Relaxed surfaces of Pr3DyO6 (R-3)

Miller indices refer to the conventional cell with roughly a = 10.0 Å, c = 11.7 Å. A slab's termination, or an adsorbate's site, needn't be the most stable one. Unless it was free, the lattice is the bulk crystal's, which may come from another functional.

A (21-34) slab (10 Dy, 60 O and 30 Pr atoms), relaxed in r2SCAN:
100
Lattice="6.9876 0 0 0.474 22.3153 0 0 0 25.4101" pbc="T T F"
Pr 5.032 9.873 7.946
O 4.726 17.736 7.872
O 6.256 20.249 8.039
O 6.805 11.547 8.147
Pr 0.512 13.718 8.068
O 1.24 6.072 8.228
O 2.952 9.136 8.328
Pr 3.959 20.051 8.299
O 2.714 14.051 8.383
Dy 6.819 18.203 8.4
O 6.589 2.377 8.488
Dy 3.237 6.842 8.542
O 4.208 22.31 8.525
O 5.383 7.792 8.56
O 0.523 16.035 8.639
O 3.689 4.709 8.677
Pr 3.01 16.459 8.652
Pr 6.099 0.169 8.841
O 2.027 18.622 8.85
Pr 1.398 3.839 8.881
O 4.576 11.02 9.935
Pr 4.925 3.365 9.958
Pr 7.051 7.045 9.964
O 6.213 13.676 9.995
Pr 3.767 13.252 10.315
Dy 6.737 11.46 10.418
O 1.317 21.819 10.374
O 2.619 2.533 10.49
O 6.917 4.668 10.486
O 2.52 7.265 10.54
Dy 2.985 0.349 10.575
Pr 2.694 9.664 10.619
O 3.979 15.754 10.575
O 6.621 18.21 10.558
O 3.886 20.283 10.637
O 0.306 9.368 10.825
O 5.168 0.952 10.861
O 1.863 12.015 10.942
Pr 6.427 15.842 10.898
Pr 1.606 19.569 11.101
O 4.386 4.374 12.137
O 5.912 6.951 12.199
Pr 5.104 19.085 12.237
Pr 6.854 0.508 12.435
O 1.099 15.256 12.447
Pr 3.518 6.589 12.552
O 6.417 11.637 12.641
Dy 6.514 4.831 12.705
O 3.747 9.083 12.654
O 3.68 13.738 12.724
Dy 3.257 15.989 12.705
O 2.834 18.24 12.686
O 2.293 0.579 12.756
O 7.084 20.341 12.769
Pr 2.522 3.074 12.858
Pr 6.173 9.155 12.975
O 5.414 16.722 12.964
O 0.128 2.712 13.211
Pr 1.409 12.893 13.173
O 1.653 5.289 13.273
Pr 4.908 12.409 14.309
O 0.872 8.711 14.549
Pr 7.074 16.136 14.512
O 4.651 19.963 14.468
O 5.734 0.295 14.585
Pr 3.346 -0.002 14.791
Dy 3.055 9.313 14.835
O 2.628 11.695 14.773
O 2.534 16.224 14.835
O 3.519 2.398 14.87
O 6.11 4.995 14.924
O 3.421 7.13 14.92
O 6.88 13.768 14.852
O 5.197 10.159 15.037
Dy 6.764 20.518 14.992
Pr 2.747 18.726 15.095
Pr 5.977 2.617 15.446
O 7.288 18.302 15.415
Pr 1.114 6.298 15.452
O 1.937 20.958 15.475
Pr 4.642 5.824 16.529
Pr 6.928 9.494 16.569
O 4.487 13.356 16.56
O 2.351 4.953 16.734
Pr 3.503 15.519 16.758
O 5.99 15.943 16.771
O 0.656 1.871 16.85
Dy 2.803 2.821 16.868
O 6.439 7.285 16.923
O 2.306 9.668 16.885
Dy 6.682 13.775 17.01
O 3.8 17.926 17.028
O 3.088 0.527 17.082
Pr 2.555 11.927 17.111
O 4.799 3.591 17.182
Pr 6.001 18.26 17.342
O 6.697 20.431 17.263
O 0.257 11.729 17.371
O 1.787 14.242 17.538
Pr 1.482 22.105 17.464

A (0001) slab (12 Dy, 72 O and 36 Pr atoms), relaxed in r2SCAN:
120
Lattice="10.0481 0 0 0 17.4038 0 0 0 27.2451" pbc="T T F"
Dy 0.012 0.01 7.717
O 8.343 0.24 8.806
O 1.064 1.349 8.846
O 8.809 4.129 8.81
O 2.003 5.519 8.808
O 9.253 7.663 8.84
O 3.823 12.918 8.772
O 7.044 14.311 8.778
O 0.651 15.827 8.835
O 4.213 16.386 8.773
Pr 5.887 0.448 9.297
Pr 2.485 3.417 9.346
O 5.741 6.925 9.293
O 6.161 10.232 9.258
Pr 1.723 13.551 9.313
Pr 6.681 4.89 9.443
O 3.096 8.947 9.354
Pr 7.472 12.049 9.402
Pr 0.831 9.141 9.538
Dy 10.024 5.819 9.708
Dy 5.036 14.482 9.676
Pr 3.561 6.813 10.106
Pr 7.36 8.404 10.077
Pr 4.096 10.889 10.084
Pr 8.538 15.414 10.142
O 3.937 1.506 10.193
Pr 9.076 2.305 10.156
O 4.393 4.423 10.215
O 1.682 11.434 10.197
O 9.48 13.315 10.223
Pr 2.481 17.087 10.159
O 6.737 2.495 10.253
O 8.924 10.348 10.274
O 2.91 14.796 10.837
O 6.315 16.251 10.828
O 0.83 3.769 10.851
O 8.044 5.948 10.932
O 5.865 12.739 10.917
O 1.151 7.351 10.972
Dy 5.017 2.855 11.681
Dy 0.003 11.667 11.665
O 9.233 1.811 12.495
O 3.817 7.094 12.512
O 7.005 8.449 12.489
O 4.256 10.555 12.486
O 8.864 15.813 12.475
O 1.977 17.192 12.475
O 0.665 9.981 13.001
O 3.299 3.095 13.09
O 6.106 4.246 13.064
O 8.323 11.908 13.096
O 1.07 12.999 13.13
O 5.663 1.28 13.158
Pr 0.945 3.451 13.163
Pr 7.566 6.188 13.186
Pr 1.559 7.747 13.219
Pr 5.936 12.175 13.181
Pr 2.53 14.847 13.168
Pr 6.589 16.497 13.153
Dy 0 0 13.623
Dy 5.024 8.702 13.623
Pr 8.489 9.657 14.026
Pr 3.459 0.907 14.092
Pr 7.518 2.557 14.077
O 8.978 4.404 14.115
Pr 4.112 5.229 14.064
O 1.725 5.496 14.15
Pr 2.482 11.216 14.059
Pr 9.103 13.953 14.082
O 4.385 16.124 14.087
O 9.383 7.422 14.244
O 3.942 13.158 14.181
O 6.749 14.309 14.155
O 6.231 10.31 14.733
O 8.071 0.212 14.77
O 1.184 1.591 14.771
O 5.792 6.849 14.759
O 3.043 8.955 14.756
O 0.816 15.593 14.75
Dy 10.045 5.736 15.58
Dy 5.031 14.549 15.564
O 4.184 4.665 16.328
O 8.897 10.053 16.273
O 2.004 11.456 16.313
O 3.733 1.153 16.417
O 7.138 2.607 16.408
O 9.218 13.635 16.394
O 0.568 4.088 17.022
O 8.366 5.97 17.048
O 1.124 7.056 16.971
O 5.655 12.981 17.03
O 3.311 14.909 16.992
Pr 7.567 0.317 17.086
Pr 1.511 1.989 17.103
Pr 6.487 10.591 17.139
Pr 0.972 15.099 17.089
O 6.111 15.898 17.052
Pr 5.952 6.515 17.161
Pr 2.688 9 17.169
Dy 0.024 11.584 17.537
Dy 5.012 2.922 17.569
Pr 9.217 8.262 17.707
Pr 2.576 5.355 17.843
Pr 3.367 12.514 17.802
Pr 8.325 3.853 17.932
O 6.952 8.457 17.891
Pr 7.563 13.987 17.899
Pr 4.161 16.956 17.948
O 3.887 7.172 17.987
O 4.307 10.479 17.952
O 9.397 1.577 18.411
O 0.795 9.741 18.406
O 8.045 11.885 18.437
O 1.239 13.275 18.435
O 8.984 16.054 18.399
O 1.705 17.164 18.439
O 5.835 1.018 18.472
O 3.004 3.093 18.467
O 6.225 4.486 18.473
Dy 10.036 17.394 19.529

A (12-32) slab (8 Dy, 48 O and 24 Pr atoms), relaxed in r2SCAN:
80
Lattice="9.7129 0 0 -0.341 12.2341 0 0 0 26.6374" pbc="T T F"
Pr 0.622 6.859 8.024
Pr 7.724 0.364 8.331
O 0.137 4.744 8.284
O 5.598 7.678 8.348
O 8.712 10.667 8.333
O 5.757 1.469 8.573
O 2.423 0.874 8.786
Pr 1.455 2.928 9.097
O 2.446 7.005 9.108
Pr 7.16 8.995 9.128
Dy 3.982 12.086 9.122
Dy 4.53 6.071 9.206
O 6.221 4.715 9.44
O 6.048 11.069 9.444
O 2.717 10.341 9.51
O 9.247 1.312 9.665
O 8.912 7.309 9.662
O 3.345 4.061 9.773
Pr 0.707 11.46 9.823
Pr 8.279 4.941 10.251
Pr 5.316 2.843 10.491
Pr 2.68 8.57 10.981
O 4.67 0.492 11.144
O 0.61 3.662 11.138
O 4.203 6.591 11.301
O 7.067 8.98 11.467
O 0.609 9.737 11.482
O 7.392 3.167 11.68
Dy 9.2 1.817 11.914
Pr 2.474 4.929 11.906
Dy 9.062 7.967 11.913
Pr 5.91 11.048 11.871
O 1.306 0.463 12.043
O 7.753 6.153 12.264
O 1.297 6.96 12.316
O 4.255 9.389 12.547
O 4.041 3.166 12.598
O 7.831 12.148 12.652
Pr 5.746 7.447 12.814
Pr 3.369 0.866 13.097
Pr 0.123 10.934 13.54
Pr 7.46 4.353 13.823
O 9.165 8.634 14.039
O 5.033 11.886 13.985
O 8.951 2.411 14.09
O 2.195 4.839 14.322
O 5.452 5.646 14.374
O 2.187 11.336 14.594
Dy 4.144 3.833 14.725
Pr 1.019 6.871 14.732
Dy 4.005 9.983 14.724
Pr 7.296 0.751 14.766
O 5.814 8.633 14.957
O 2.883 2.062 15.155
O 6.138 2.82 15.17
O 9.002 5.209 15.336
O 2.882 8.137 15.499
O 8.535 11.308 15.493
Pr 0.813 3.229 15.656
Pr 7.89 8.956 16.146
Pr 4.927 6.859 16.387
Pr 2.785 0.34 16.814
O 0.147 7.738 16.864
O 4.294 4.49 16.975
O 3.958 10.488 16.972
O 0.775 1.458 17.127
O 7.157 0.73 17.193
O 6.984 7.085 17.198
Dy 8.676 5.729 17.431
Pr 6.045 2.805 17.509
O 1.047 4.795 17.53
Pr 2.038 8.872 17.54
Dy 8.883 11.948 17.516
O 1.07 10.926 17.852
O 7.448 10.33 18.065
O 4.493 1.133 18.305
O 7.607 4.121 18.29
Pr 5.481 11.435 18.307
O 3.356 7.056 18.353
Pr 2.871 4.941 18.614

A (21-34) slab (16 Dy, 96 O and 48 Pr atoms), relaxed in r2SCAN with the first 56 atoms held:
160
Lattice="6.9876 0 0 0.474 22.3153 0 0 0 31.9625" pbc="T T F"
O 6.42 11.572 12.752
O 3.669 13.734 12.788
Pr 2.528 3.052 12.87
O 5.41 16.745 12.943
Pr 6.188 9.169 13.095
O 0.133 2.705 13.159
O 1.666 5.286 13.262
Pr 1.402 12.898 13.253
Pr 4.874 12.447 14.341
O 4.61 20.059 14.332
O 5.67 0.325 14.435
Pr 7.076 16.175 14.499
O 0.867 8.6 14.651
Pr 3.748 22.293 14.724
O 2.608 11.611 14.806
O 6.844 13.773 14.842
O 3.499 2.42 14.915
O 6.183 4.939 14.936
Dy 3.02 9.356 14.889
O 2.541 16.291 14.864
Dy 6.751 20.513 14.889
O 3.432 7.1 14.972
O 5.173 10.112 15.128
Pr 2.765 18.734 15.054
Pr 5.951 2.536 15.279
O 7.357 18.387 15.343
Pr 1.165 6.265 15.438
O 1.903 20.968 15.446
Pr 4.637 5.813 16.525
O 4.373 13.425 16.517
O 5.907 16.007 16.62
Pr 6.839 9.542 16.684
O 0.63 1.967 16.835
Pr 3.511 15.66 16.908
O 2.371 4.978 16.99
O 6.607 7.14 17.027
O 2.304 9.658 17.048
Dy 2.783 2.723 17.073
Dy 6.514 13.88 17.073
O 3.736 18.102 17.099
O 6.42 20.621 17.12
O 3.195 0.467 17.156
Pr 2.528 12.101 17.238
O 4.936 3.478 17.312
O 7.12 11.753 17.527
Pr 6.188 18.218 17.463
O 1.666 14.335 17.63
Pr 1.402 21.947 17.622
O 4.136 6.792 18.701
Pr 4.874 21.496 18.709
O 5.67 9.374 18.804
Pr 6.602 2.909 18.868
O 0.867 17.649 19.019
Pr 3.274 9.027 19.092
O 6.37 0.507 19.211
O 2.608 20.66 19.175
O 4.714 17.712 7.85
Pr 4.989 9.92 7.991
O 6.251 20.23 8.008
Pr 0.518 13.681 8.135
O 6.787 11.517 8.227
Pr 3.951 20.032 8.242
O 1.227 6.121 8.254
O 2.913 9.17 8.399
O 2.721 14.026 8.418
Dy 6.811 18.174 8.361
O 4.194 22.306 8.449
O 6.582 2.411 8.468
Dy 3.224 6.882 8.572
O 5.365 7.842 8.602
O 0.518 16.007 8.638
O 3.677 4.745 8.681
Pr 3.009 16.438 8.665
Pr 6.081 0.181 8.754
O 2.019 18.604 8.803
Pr 1.387 3.878 8.882
Pr 4.919 3.386 9.945
Pr 7.041 7.092 9.995
O 4.563 11.028 10.007
O 6.208 13.658 10.061
O 1.306 21.834 10.285
Pr 3.752 13.262 10.373
Dy 2.971 0.358 10.495
O 2.613 2.55 10.472
O 6.901 4.701 10.481
Dy 6.721 11.446 10.505
O 6.615 18.201 10.514
O 2.526 7.276 10.581
O 3.978 15.743 10.595
O 3.864 20.296 10.566
Pr 2.69 9.68 10.696
O 5.151 0.963 10.772
O 0.316 9.367 10.922
Pr 6.432 15.843 10.913
O 1.844 12.025 10.995
Pr 1.591 19.566 11.038
O 4.398 4.359 12.166
O 5.91 6.962 12.239
Pr 5.078 19.093 12.161
Pr 6.837 0.499 12.322
O 1.112 15.26 12.451
Pr 3.533 6.598 12.568
O 2.823 18.242 12.617
O 2.286 0.577 12.7
Dy 6.526 4.848 12.693
O 3.734 9.076 12.745
Dy 3.255 16 12.743
O 7.059 20.375 12.663
O 2.068 3.002 19.217
Dy 3.021 18.393 19.22
Dy 6.264 7.23 19.269
O 3.516 11.501 19.263
O 6.205 14.019 19.299
O 3.453 16.152 19.345
Pr 2.269 5.481 19.394
O 5.165 19.134 19.512
Pr 5.953 11.579 19.641
O 6.88 5.116 19.723
O 1.405 7.719 19.797
Pr 1.199 15.3 19.802
Pr 4.685 14.828 20.924
O 3.958 0.053 20.967
O 5.486 2.712 21.04
Pr 6.832 18.551 21.05
O 0.651 11.115 21.19
Pr 3.113 2.398 21.266
O 3.277 4.803 21.381
O 2.413 14.098 21.396
O 6.649 16.193 21.449
O 2.299 18.65 21.368
Dy 6.069 0.633 21.457
O 5.889 7.378 21.482
O 3.19 9.528 21.49
Dy 2.832 11.72 21.468
Pr 2.524 21.131 21.59
O 4.971 12.559 21.678
O 7.056 20.736 21.901
O 1.24 1.051 21.955
Pr 5.75 4.986 21.968
Pr 0.884 8.692 22.017
Pr 4.416 8.201 23.081
Pr 6.709 11.897 23.208
O 4.258 15.79 23.159
O 2.126 7.333 23.281
Pr 3.267 17.955 23.298
O 5.758 18.387 23.324
O 0.438 4.237 23.361
Dy 2.579 5.197 23.39
O 6.208 9.667 23.495
O 2.082 12.088 23.514
O 3.556 20.367 23.545
O 2.889 2.909 23.563
Dy 6.453 16.22 23.601
O 6.003 0.562 23.735
O 4.575 5.957 23.709
Pr 2.325 14.362 23.721
Pr 5.759 20.713 23.828
Pr 0.813 2.159 23.972
O 7.013 14.164 23.955
O 1.563 16.681 24.113
